Relaxed structures from a DFT study of a single Mo adatom on Mo(110) with Ge in a quarter of its top layer

They can include metastable forms and reference structures, such as a clean host or a free molecule. Learned potentials proposed many of the starting structures, and made any amorphous part.

A clean slab (Ge4Mo60), relaxed in r2SCAN+rVV10 with the first 32 atoms held:
64
Lattice="10.8887 0 0 -3.6296 10.266 0 0 0 22.2" pbc="T T F"
Mo 0 0 2
Mo 2.722 0 2
Mo 5.444 0 2
Mo 8.166 0 2
Mo -0.907 2.567 2
Mo 1.815 2.567 2
Mo 4.537 2.567 2
Mo 7.259 2.567 2
Mo -1.815 5.133 2
Mo 0.907 5.133 2
Mo 3.63 5.133 2
Mo 6.352 5.133 2
Mo -2.722 7.699 2
Mo 0 7.699 2
Mo 2.722 7.699 2
Mo 5.444 7.699 2
Mo 0.907 1.283 4.223
Mo 3.63 1.283 4.223
Mo 6.352 1.283 4.223
Mo 9.074 1.283 4.223
Mo 0 3.85 4.223
Mo 2.722 3.85 4.223
Mo 5.444 3.85 4.223
Mo 8.166 3.85 4.223
Mo -0.907 6.416 4.223
Mo 1.815 6.416 4.223
Mo 4.537 6.416 4.223
Mo 7.259 6.416 4.223
Mo -1.815 8.983 4.223
Mo 0.907 8.983 4.223
Mo 3.63 8.983 4.223
Mo 6.352 8.983 4.223
Mo 1.824 2.58 6.437
Mo 7.269 2.58 6.437
Mo 3.62 5.119 6.437
Mo 9.064 5.119 6.437
Mo 0.01 7.713 6.437
Mo 5.454 7.713 6.437
Mo 1.805 10.252 6.437
Mo 7.25 10.252 6.437
Mo 2.673 0.035 6.474
Mo 8.117 0.035 6.474
Mo -0.858 2.531 6.474
Mo 4.586 2.531 6.474
Mo 0.858 5.168 6.474
Mo 6.302 5.168 6.474
Mo -2.673 7.665 6.474
Mo 2.772 7.665 6.474
Mo 2.722 3.85 8.539
Mo 8.166 3.85 8.539
Mo 0.907 8.983 8.539
Mo 6.352 8.983 8.539
Mo 3.63 1.283 8.576
Mo 9.074 1.283 8.576
Mo 0 3.85 8.576
Mo 5.444 3.85 8.576
Mo 1.815 6.416 8.576
Mo 7.259 6.416 8.576
Mo -1.815 8.983 8.576
Mo 3.63 8.983 8.576
Ge 0.907 1.283 8.779
Ge 6.352 1.283 8.779
Ge -0.907 6.416 8.779
Ge 4.537 6.416 8.779

A clean slab (Ge4Mo60), relaxed in PBEsol with the first 32 atoms held:
64
Lattice="10.8412 0 0 -3.6138 10.2212 0 0 0 22.1032" pbc="T T F"
Mo 0 0 1.991
Mo 2.71 0 1.991
Mo 5.421 0 1.991
Mo 8.131 0 1.991
Mo -0.903 2.555 1.991
Mo 1.807 2.555 1.991
Mo 4.517 2.555 1.991
Mo 7.228 2.555 1.991
Mo -1.807 5.111 1.991
Mo 0.903 5.111 1.991
Mo 3.614 5.111 1.991
Mo 6.324 5.111 1.991
Mo -2.71 7.666 1.991
Mo 0 7.666 1.991
Mo 2.71 7.666 1.991
Mo 5.421 7.666 1.991
Mo 0.903 1.278 4.204
Mo 3.614 1.278 4.204
Mo 6.324 1.278 4.204
Mo 9.034 1.278 4.204
Mo 0 3.833 4.204
Mo 2.71 3.833 4.204
Mo 5.421 3.833 4.204
Mo 8.131 3.833 4.204
Mo -0.903 6.388 4.204
Mo 1.807 6.388 4.204
Mo 4.517 6.388 4.204
Mo 7.228 6.388 4.204
Mo -1.807 8.944 4.204
Mo 0.903 8.944 4.204
Mo 3.614 8.944 4.204
Mo 6.324 8.944 4.204
Mo 2.665 0.032 6.438
Mo 8.085 0.032 6.438
Mo -0.858 2.523 6.438
Mo 4.563 2.523 6.438
Mo 1.815 2.566 6.407
Mo 7.235 2.566 6.407
Mo 0.858 5.143 6.438
Mo 3.606 5.1 6.407
Mo 6.278 5.143 6.438
Mo 9.027 5.1 6.407
Mo -2.665 7.633 6.438
Mo 2.756 7.633 6.438
Mo 0.008 7.677 6.407
Mo 5.428 7.677 6.407
Mo 1.799 10.21 6.407
Mo 7.22 10.21 6.407
Mo 3.614 1.278 8.529
Mo 9.034 1.278 8.529
Mo 0 3.833 8.529
Mo 2.71 3.833 8.497
Mo 5.421 3.833 8.529
Mo 8.131 3.833 8.497
Mo 1.807 6.388 8.529
Mo 7.228 6.388 8.529
Mo -1.807 8.944 8.529
Mo 0.903 8.944 8.497
Mo 3.614 8.944 8.529
Mo 6.324 8.944 8.497
Ge 0.903 1.278 8.757
Ge 6.324 1.278 8.757
Ge -0.903 6.388 8.757
Ge 4.517 6.388 8.757

A clean slab (Ge4Mo60), relaxed in RPBE with the first 32 atoms held:
64
Lattice="10.9981 0 0 -3.666 10.3691 0 0 0 22.4231" pbc="T T F"
Mo 0 0 2.02
Mo 2.749 0 2.02
Mo 5.499 0 2.02
Mo 8.249 0 2.02
Mo -0.916 2.592 2.02
Mo 1.833 2.592 2.02
Mo 4.583 2.592 2.02
Mo 7.332 2.592 2.02
Mo -1.833 5.185 2.02
Mo 0.916 5.185 2.02
Mo 3.666 5.185 2.02
Mo 6.416 5.185 2.02
Mo -2.749 7.777 2.02
Mo 0 7.777 2.02
Mo 2.75 7.777 2.02
Mo 5.499 7.777 2.02
Mo 0.916 1.296 4.265
Mo 3.666 1.296 4.265
Mo 6.416 1.296 4.265
Mo 9.165 1.296 4.265
Mo 0 3.888 4.265
Mo 2.749 3.888 4.265
Mo 5.499 3.888 4.265
Mo 8.249 3.888 4.265
Mo -0.916 6.481 4.265
Mo 1.833 6.481 4.265
Mo 4.582 6.481 4.265
Mo 7.332 6.481 4.265
Mo -1.833 9.073 4.265
Mo 0.916 9.073 4.265
Mo 3.666 9.073 4.265
Mo 6.416 9.073 4.265
Mo 2.699 0.035 6.536
Mo 8.198 0.035 6.536
Mo -0.866 2.557 6.536
Mo 1.842 2.605 6.502
Mo 4.633 2.557 6.536
Mo 7.341 2.605 6.502
Mo 0.866 5.22 6.536
Mo 3.657 5.172 6.502
Mo 6.365 5.22 6.536
Mo 9.156 5.172 6.502
Mo -2.699 7.741 6.536
Mo 2.8 7.741 6.536
Mo 0.009 7.79 6.502
Mo 5.508 7.79 6.502
Mo 1.824 10.356 6.502
Mo 7.323 10.356 6.502
Mo 2.749 3.888 8.615
Mo 8.249 3.888 8.615
Mo 0.916 9.073 8.615
Mo 6.416 9.073 8.615
Mo 3.666 1.296 8.652
Mo 9.165 1.296 8.652
Mo 0 3.888 8.652
Mo 5.499 3.888 8.652
Mo 1.833 6.481 8.652
Mo 7.332 6.481 8.652
Mo -1.833 9.073 8.652
Mo 3.666 9.073 8.652
Ge 0.916 1.296 8.909
Ge 6.416 1.296 8.909
Ge -0.916 6.481 8.909
Ge 4.582 6.481 8.909
